Relaxed structures: amorphous Zr53Mg47 oxide

A learned potential made each cell by melting and quenching, and DFT then relaxed it at 0 K.

A cell of the glass, with its volume free (Mg19O61Zr21), relaxed in r2SCAN+rVV10:
101
Lattice="10.6519 0 0 0 10.6519 0 0 0 10.6519" pbc="T T T"
Mg 6.615 9.149 0.032
Zr 3.753 3.551 0.071
O 7.724 2.6 0.234
O 10.21 0.637 0.45
Mg 0.909 4.997 0.463
Mg 1.651 0.312 0.595
O 5.161 7.503 0.714
O 5.396 4.639 0.755
Zr 3.208 8.211 0.764
Mg 4.645 0.434 1.168
Zr 9.552 2.503 1.236
O 2.473 4.419 1.442
Mg 8.773 6.313 1.515
O 4.347 2.34 1.603
Zr 9.167 9.721 1.737
O 10.067 4.891 1.811
Zr 6.34 3.107 1.953
O 1.883 7.29 1.987
O 9.774 7.852 2.017
O 7.197 9.218 1.989
O 4.421 9.419 2.398
O 2.217 0.747 2.534
O 6.413 1.246 2.594
Mg 2.591 2.746 2.609
O 0.481 2.727 2.664
O 9.232 0.927 2.801
O 8.329 3.285 2.804
O 7.326 6.466 2.819
Zr 5.699 7.564 2.751
Mg 2.441 5.619 2.944
O 0.251 9.813 3.053
O 4.229 6.33 3.374
Mg 6.175 10.223 3.446
Zr 0.563 7.899 3.586
O 5.946 3.832 3.731
Zr 9.857 4.288 3.783
Zr 0.558 1.036 3.859
Mg 3.188 10.16 3.881
Mg 7.808 1.638 4.011
O 2.882 3.972 4.249
O 0.793 5.713 4.211
O 6.076 8.475 4.473
O 2.183 8.553 4.609
Mg 7.683 7.107 4.739
Zr 4.67 4.903 4.758
O 4.772 0.243 4.937
O 9.591 7.955 4.92
O 7.561 10.603 4.998
O 2.252 0.895 5.175
O 0.159 3.066 5.168
O 8.77 5.343 5.199
O 8.125 2.771 5.597
O 10.265 0.437 5.738
O 6.225 6.013 5.707
Mg 9.026 9.552 5.916
Zr 1.549 4.652 5.998
Mg 2.948 7.75 6.236
Zr 6.096 9.849 6.219
Zr 4.013 1.656 6.296
O 5.263 3.474 6.323
O 3.387 5.73 6.292
Mg 9.798 6.682 6.382
Zr 7.281 4.432 6.497
Mg 1.411 10.634 6.726
O 7.501 8.416 6.75
Zr 9.538 2.088 6.876
O 2.66 3.207 6.937
O 0.95 6.368 6.989
O 4.609 8.648 7.067
Mg 5.884 7.185 7.327
O 5.644 0.818 7.404
O 2.025 8.956 7.522
O 0.04 3.73 7.628
O 8.524 5.957 7.725
O 2.962 0.879 7.834
Mg 4.126 4.404 7.802
O 9.963 8.668 7.913
O 8.026 3.33 8.145
O 8.416 0.715 8.158
O 0.358 1.05 8.156
O 5.707 5.443 8.277
Mg 3.574 9.755 8.547
Mg 8.284 7.865 8.553
Zr 1.639 2.585 8.693
Zr 1.109 7.643 8.784
Zr 6.645 1.699 9.108
O 5.041 2.914 9.184
O 2.612 4.374 9.242
Zr 9.336 4.69 9.152
O 6.476 7.844 9.208
Zr 9.913 10.286 9.257
O 0.022 6.129 9.736
O 2.915 7.329 9.668
Zr 6.098 6.052 10.105
O 0.858 9.236 10.137
O 10.574 3.37 10.236
O 5.998 0.301 10.323
O 8.569 9.219 10.327
O 2.343 1.984 10.446
O 8.013 5.672 10.466
O 3.369 10.031 10.601

A cell of the glass, with its volume free (Mg18O60Zr21), relaxed in r2SCAN+rVV10:
99
Lattice="10.7316 0 0 0 10.7316 0 0 0 10.7316" pbc="T T T"
O 4.414 3.091 0.219
O 6.814 5.104 0.326
Mg 1.452 10.654 0.329
Mg 8.008 1.589 0.604
Mg 8.787 5.796 0.843
Zr 8.507 9.07 0.805
Mg 5.954 6.843 0.862
O 1.795 8.777 0.87
Zr 10.654 3.268 1.021
O 1.885 4.028 1.232
O 4.249 5.684 1.21
Mg 3.487 7.901 1.257
Zr 3.043 2.116 1.529
Mg 5.562 3.994 1.519
O 1.087 1.424 1.567
O 7.716 7.208 1.874
O 10.18 9.71 1.893
O 6.85 2.564 1.998
Mg 5.432 10.244 1.951
O 9.397 1.705 2.145
O 10.27 6.788 2.108
O 9.383 4.277 2.278
O 7.305 9.819 2.281
O 5.074 8.27 2.447
O 3.885 0.56 2.451
Mg 2.862 5.162 2.475
Zr 0.816 8.252 2.649
O 4.03 3.433 2.829
O 2.577 7.176 2.761
Zr 0.024 0.547 3.312
Zr 8.17 2.778 3.436
Zr 7.085 8.141 3.635
O 1.517 9.955 3.618
Zr 9.712 5.723 3.822
Mg 3.146 0.182 4.275
O 1.745 1.987 4.262
Zr 3.929 7.312 4.319
O 8.027 4.544 4.391
O 3.09 5.344 4.353
O 5.82 6.741 4.546
O 0.577 7.175 4.526
O 9.722 9.835 4.707
O 9.743 1.702 4.779
Zr 3.456 3.333 4.778
O 0.198 4.488 4.808
O 8.583 7.18 4.775
O 7.203 1.692 4.911
O 6.879 9.568 5.05
O 3.904 9.211 5.171
O 4.31 1.509 5.301
Mg 6.852 5.386 5.616
Mg 1.568 5.734 5.71
Zr 8.283 0.132 5.763
O 5.151 4.121 5.809
Zr 0.476 2.698 5.916
Zr 10.357 8.226 6.024
O 3.262 6.838 6.325
Zr 5.86 2.202 6.423
O 2.233 3.92 6.38
Mg 5.442 9.781 6.379
Mg 2.89 8.62 6.773
O 1.105 9.241 6.793
Mg 4.557 5.622 7.058
O 0.071 6.475 7.12
O 6.615 0.493 7.196
O 1.489 1.532 7.164
O 8.838 8.861 7.307
O 7.318 3.389 7.427
O 9.351 0.756 7.464
O 6.517 5.999 7.476
O 10.175 3.532 7.608
O 6.083 8.491 7.726
O 4.476 2.242 8.016
Mg 2.622 2.842 7.991
O 3.71 9.844 8.062
Mg 1.796 10.636 8.052
Zr 7.789 7.489 8.431
Zr 8.756 2.327 8.456
Zr 0.086 5.211 8.767
Mg 9.569 10.014 8.841
O 4.57 4.96 8.891
O 8.5 5.58 8.966
Zr 6.65 4.583 9.089
O 1.771 4.011 9.224
Zr 5.064 8.975 9.349
O 0.656 10.049 9.45
O 1.606 6.511 9.568
Zr 4.936 1.557 9.794
O 6.91 2.478 9.764
O 9.472 8.048 9.909
Mg 0.747 8.175 10.02
Zr 3.083 5.271 10.199
O 4.135 7.498 10.207
O 6.849 8.029 10.181
O 9.604 2.391 10.266
O 8.381 10.629 10.331
O 2.977 1.08 10.384
O 10.307 4.947 10.684
O 5.433 10.497 10.668

A cell of the glass, with its volume free (Mg19O61Zr21), relaxed in r2SCAN+rVV10:
101
Lattice="10.5914 0 0 0 10.5914 0 0 0 10.5914" pbc="T T T"
Mg 5.058 0.115 0.034
Zr 7.591 8.947 0.165
Mg 5.285 4.943 0.322
Zr 3.206 2.632 0.436
O 3.99 6.601 0.442
O 7.099 0.356 0.466
O 9.39 1.691 0.55
O 1.982 4.548 0.729
Mg 0.544 1.031 0.852
Mg 10.104 7.238 0.891
O 5.671 8.794 0.85
Zr 1.97 8.9 0.911
O 7.035 4.256 0.972
Mg 10.572 3.993 1.463
O 9.07 8.9 1.514
O 4.2 1.111 1.587
O 9.232 5.721 1.617
O 4.301 3.886 1.726
Mg 8.173 1.474 2.061
O 1.674 2.391 2.092
Zr 4.79 7.386 2.209
O 1.109 10.363 2.231
O 0.748 7.727 2.339
O 3.327 8.869 2.374
O 8.99 3.291 2.796
O 6.582 6.612 2.762
Mg 5.148 2.518 2.863
Zr 7.585 4.729 2.869
Mg 4.922 10.312 2.918
Zr 2.71 4.385 3.027
O 3.387 6.264 3.136
O 6.472 1.083 3.22
O 0.731 4.717 3.282
Mg 10.216 6.298 3.364
Zr 9.986 9.421 3.425
O 9.221 0.678 3.519
Zr 2.095 1.06 3.694
Mg 2.189 7.686 3.724
O 5.355 8.594 3.82
O 6.126 3.927 3.893
O 3.507 2.742 4.032
O 8.102 9.096 4.141
O 3.727 0.172 4.448
Mg 10.134 3.453 4.388
O 8.495 5.91 4.508
Zr 6.958 7.617 4.623
O 10.504 7.677 4.784
Zr 7.582 0.912 4.926
O 0.779 10.3 4.88
O 1.031 2.293 5.002
O 3.191 4.901 5.431
Mg 5 3.81 5.485
O 2.723 7.975 5.524
O 8.959 2.38 5.579
Mg 4.304 9.085 5.563
O 6.104 10.16 5.848
Mg 4.597 1.013 6.039
O 0.094 4.63 6.005
O 5.44 7.264 6.106
Mg 1.074 8.703 6.117
O 6.339 2.212 6.184
Zr 9.615 6.284 6.343
Zr 10.469 1.056 6.391
Zr 2.002 3.633 6.414
Mg 3.607 6.531 6.425
O 8.741 10.477 6.404
O 7.901 7.678 6.653
O 3.87 2.68 6.851
Mg 8.047 3.32 7.098
O 5.731 4.627 7.172
O 3.619 10.305 7.208
O 1.431 1.872 7.488
O 0.259 7.386 7.476
Zr 7.161 9.699 7.482
O 0.715 9.975 7.611
O 8.362 5.299 7.737
Zr 6.483 6.394 7.737
O 9.502 2.024 8.103
O 1.701 4.494 8.246
Zr 5.313 2.785 8.298
O 3.757 6.694 8.378
O 6.479 0.791 8.452
Zr 2.431 0.302 8.639
O 6.316 8.445 8.827
Mg 0.455 3.029 8.955
Zr 10.407 8.649 8.965
O 7.243 3.235 9.089
O 8.668 9.879 9.125
O 4.137 1.467 9.48
Zr 8.213 1.453 9.564
O 4.145 4.008 9.626
Zr 2.505 5.685 9.667
O 6.421 6.03 9.714
Mg 4.615 7.936 9.679
O 8.922 7.334 9.898
O 1.613 1.858 10.04
O 9.979 4.173 10.1
O 3.391 9.504 10.065
Zr 8.293 5.142 10.158
O 1.138 7.374 10.212
O 0.794 9.988 10.189

A cell of the glass, with its volume free (Mg19O61Zr21), relaxed in r2SCAN+rVV10:
101
Lattice="10.6468 0 0 0 10.6468 0 0 0 10.6468" pbc="T T T"
O 2.333 9.06 0.038
Mg 7.473 5.633 0.276
O 4.898 9.573 0.405
O 8.004 1.738 0.588
O 9.066 4.479 0.646
O 10.514 9.921 0.615
O 2.364 0.82 0.693
Mg 2.156 6.055 0.927
O 10.597 7.005 0.949
O 5.054 1.815 1.105
Zr 6.623 8.606 1.089
O 6.691 3.925 1.485
Mg 0.923 8.529 1.497
O 0.27 2.971 1.651
Zr 0.611 0.884 1.789
O 7.624 6.942 1.838
Zr 4.445 3.881 1.942
Zr 3.451 9.411 1.903
O 2.476 4.412 2.031
Zr 8.58 3.039 2.165
O 2.515 7.573 2.23
Mg 9.443 6.342 2.461
O 4.802 5.641 2.625
O 5.118 8.299 2.619
Mg 5.842 1.238 2.725
O 1.34 9.855 2.846
O 6.926 10.144 2.853
O 9.631 1.321 3.006
O 9.767 4.517 3.289
Mg 6.398 6.383 3.288
O 4.265 0.061 3.353
Zr 1.084 3.795 3.432
O 1.794 1.879 3.567
O 7.33 2.338 3.741
O 4.667 2.727 3.702
Mg 3.413 6.577 3.682
Mg 8.234 0.424 4.057
O 9.778 7.359 4.194
O 7.439 5.178 4.442
Mg 0.39 8.972 4.417
Zr 5.606 9.373 4.413
O 1.933 5.385 4.461
O 6.578 7.663 4.825
Mg 0.392 1.121 4.945
Zr 3.49 1.339 4.924
O 4.02 7.993 5.034
Zr 6.121 3.653 5.076
Mg 9.015 4.101 5.116
O 9.733 10.264 5.085
O 0.064 3.089 5.313
O 4.779 5.14 5.311
O 1.999 0.005 5.424
Mg 0.56 6.226 5.649
Zr 8.321 7.152 5.658
O 7.134 10.515 5.726
O 1.247 8.013 5.86
O 4.515 10.374 5.94
Mg 3.043 4.672 5.992
O 2.632 2.753 6.174
O 5.153 2.149 6.274
Mg 5.138 6.763 6.339
O 9.425 5.616 6.369
Zr 2.829 9.032 6.403
O 7.614 3.526 6.515
O 1.346 4.98 7.024
O 0.051 1.099 7.084
Zr 9.16 10.374 7.069
O 6.874 6.382 7.237
O 8.599 8.418 7.207
Zr 0.818 2.907 7.279
Zr 5.981 0.435 7.415
O 3.634 7.423 7.641
Mg 3.929 2.796 7.79
O 3.87 4.759 7.923
Zr 8.168 4.862 7.938
O 5.664 9.255 8.241
O 7.829 0.673 8.316
O 2.848 9.919 8.313
O 9.868 3.702 8.442
Zr 2.201 5.989 8.548
O 0.789 7.379 8.741
Mg 7.143 7.901 8.652
O 2.189 2.097 8.806
O 10.253 9.816 8.78
O 5.135 1.676 8.96
O 6.778 4.389 9.395
O 8.597 6.495 9.354
Zr 1.355 0.069 9.531
Mg 4.958 5.417 9.49
Zr 4.032 8.522 9.462
Zr 9.92 7.921 9.845
O 1.432 4.865 10.083
O 3.422 6.638 10.135
Mg 8.945 0.272 10.151
O 10.598 1.53 10.231
O 5.985 7.179 10.196
O 8.033 9.079 10.334
Mg 3.571 1.977 10.361
Zr 6.356 2.618 10.411
Zr 10.596 3.606 10.375
O 4.412 3.837 10.541

A cell of the glass, with its volume free (Mg18O60Zr21), relaxed in r2SCAN+rVV10:
99
Lattice="10.5764 0 0 0 10.5764 0 0 0 10.5764" pbc="T T T"
O 6.493 8.023 0.07
O 5.543 2.484 0.238
O 3.582 8.229 0.162
Mg 5.144 9.405 0.213
O 10.346 1.727 0.293
O 8.22 4.195 0.285
O 8.769 9.847 0.436
O 5.966 5.458 0.49
O 2.673 2.854 0.642
O 0.481 4.219 0.821
O 9.028 6.812 0.773
Mg 7.318 0.674 0.982
Mg 4.257 6.645 1.233
Mg 2.199 9.34 1.158
Zr 4.054 1.438 1.372
Mg 7.029 6.888 1.602
Zr 9.623 8.483 1.629
Zr 6.345 3.722 1.734
Mg 2.402 4.743 1.678
Zr 0.867 2.174 1.93
O 5.636 10.384 1.873
Zr 9.508 5.06 1.955
O 2.331 0.617 2.137
O 7.693 2.248 2.086
O 0.874 8.877 2.524
O 5.403 7.569 2.617
O 2.812 6.408 2.655
O 7.624 5.196 2.764
O 4.924 4.835 2.876
O 10.301 0.852 3.038
O 5.078 2.266 3.015
O 8.111 8.33 2.957
O 10.283 6.477 3.093
O 2.152 3.437 3.185
O 10.148 3.498 3.275
Zr 6.203 9.312 3.583
Mg 8.74 1.899 3.721
Mg 1.404 7.31 3.687
Mg 3.935 3.551 3.985
Zr 4.379 6.516 4.158
O 7.452 0.254 4.271
Zr 0.717 10.27 4.347
Mg 9.197 7.416 4.528
Mg 7.367 4.763 4.641
O 4.912 10.407 4.785
Zr 5.959 1.556 4.948
Zr 1.059 4.087 4.861
O 7.517 2.915 5.018
O 2.921 7.78 4.986
O 0.285 8.39 5.063
O 3.275 5.019 5.183
O 5.6 7.998 5.169
O 1.832 0.88 5.382
O 5.8 5.496 5.583
O 0.767 5.866 5.639
O 4.536 2.781 5.744
O 8.461 5.935 5.732
O 9.835 0.365 5.761
O 8.283 8.468 5.914
O 9.961 3.484 6.104
O 1.832 3.147 6.391
Mg 4.678 9.35 6.516
Mg 7.967 10.332 6.453
Zr 6.863 7.154 6.603
Mg 3.115 1.722 6.674
Zr 1.946 7.422 6.735
Zr 0.303 1.746 6.877
Zr 4.41 4.565 6.937
Mg 10.07 8.852 6.896
O 6.696 1.207 6.963
Mg 7.918 2.843 7.08
Zr 9.881 5.457 7.192
O 1.371 9.358 7.216
O 4.153 0.382 7.614
O 6.349 8.921 7.612
O 0.143 7.136 7.757
O 2.846 5.608 7.866
O 3.508 8.283 7.851
O 5.433 6.074 8.123
O 6.224 3.527 8.174
O 9.089 9.795 8.241
O 9.375 1.881 8.342
O 3.765 3.037 8.343
O 8.562 4.348 8.29
O 1.577 1.238 8.357
O 7.946 6.849 8.413
Zr 5.446 1.556 8.742
O 0.527 4.271 8.653
Zr 2.506 9.986 8.781
Mg 3.833 6.877 9.168
Zr 7.587 8.879 9.23
Zr 6.918 5.21 9.28
Zr 2.395 4.012 9.413
O 6.566 0.147 9.737
Mg 10.104 0.174 9.659
Zr 9.71 3.325 9.786
O 3.917 0.346 10.231
O 1.09 9.639 10.178
O 3.166 5.46 10.536

A cell of the glass, with its volume free (Mg19O61Zr21), relaxed in r2SCAN+rVV10:
101
Lattice="10.6332 0 0 0 10.6332 0 0 0 10.6332" pbc="T T T"
O 3.272 3.139 0.334
Zr 7.737 3.187 0.326
Mg 9.552 1.016 0.351
Zr 1.188 3.397 0.41
Mg 4.146 9.659 0.447
O 3.397 6.785 0.473
O 8.672 6.931 0.508
Zr 4.406 4.857 0.596
O 7.732 9.522 0.587
Zr 6.643 7.751 0.655
O 0.877 5.309 0.887
O 2.173 9.37 0.905
Zr 1.474 7.252 1.039
Mg 4.39 1.852 1.359
O 5.837 6.076 1.528
O 8.742 4.308 1.749
O 10.134 10.319 1.787
O 8.352 1.661 1.913
O 5.144 8.715 1.946
O 0.904 2.231 2.131
O 5.671 3.053 2.118
Zr 1.535 0.189 2.214
Zr 9.128 6.221 2.436
O 3.537 0.518 2.461
O 3.517 4.98 2.508
Zr 8.233 9.997 2.517
O 0.079 7.409 2.679
O 7.837 7.959 2.742
Zr 4.452 6.983 2.839
O 2.504 7.445 2.848
Zr 9.812 2.97 3.076
Mg 6.841 2.147 3.377
O 6.491 0.172 3.583
Mg 4.742 3.94 3.632
Mg 4.63 9.972 3.552
O 0.148 4.637 3.706
Mg 2.111 4.69 3.903
O 1.289 9.846 3.972
O 8.262 3.126 4.249
O 5.44 5.738 4.268
O 8.458 5.937 4.335
O 8.743 9.763 4.514
Zr 1.49 7.849 4.596
O 4.318 8.215 4.571
O 10.537 1.731 4.731
O 3.051 3.072 4.678
Mg 8.481 7.811 4.843
O 5.861 3.053 4.978
Mg 7.216 4.687 5.231
Mg 10.454 10.434 5.203
O 2.604 6.109 5.288
Mg 10.007 5.266 5.497
Zr 6.792 10.272 5.625
Mg 1.404 2.457 5.745
O 10.414 7.22 5.667
O 4.731 0.216 5.776
Mg 9.03 2.42 5.87
Zr 4.604 6.573 5.893
O 6.969 8.303 5.984
Zr 4.405 2.311 6.109
O 7.851 1.06 6.357
O 1.809 8.707 6.381
O 0.809 4.18 6.475
O 8.734 4.181 6.612
O 4.206 4.531 6.776
O 6.383 5.902 6.908
Mg 3.465 9.591 6.927
O 10.088 9.691 7.001
O 2.647 1.904 7.152
O 4.588 7.978 7.413
O 10.017 1.891 7.565
Zr 2.337 4.925 7.596
Zr 0.262 7.793 7.69
O 6.83 10.098 7.948
Zr 6.623 8.02 8.041
Zr 8.909 0.249 8.089
O 5.215 2.412 8.06
O 2.159 6.79 8.107
Zr 9.951 3.792 8.274
O 10.276 5.85 8.257
Zr 5.872 4.518 8.366
O 8.684 8.037 8.544
O 2.887 10.25 8.71
O 1.532 3.639 9
Mg 6.102 0.888 9.127
Zr 3.054 1.592 9.166
O 8.086 4.272 9.172
O 4.122 5.245 9.157
Mg 3.817 7.292 9.183
Mg 8.613 6.176 9.335
O 6.611 6.468 9.442
O 10.028 10.383 9.654
O 7.835 1.48 9.772
Mg 1.294 9.961 9.845
O 0.595 8.056 9.883
O 5.336 8.564 9.873
O 5.923 3.812 10.316
O 4.629 0.825 10.369
O 9.938 2.936 10.385
Mg 9.375 8.686 10.389
O 1.59 1.202 10.497
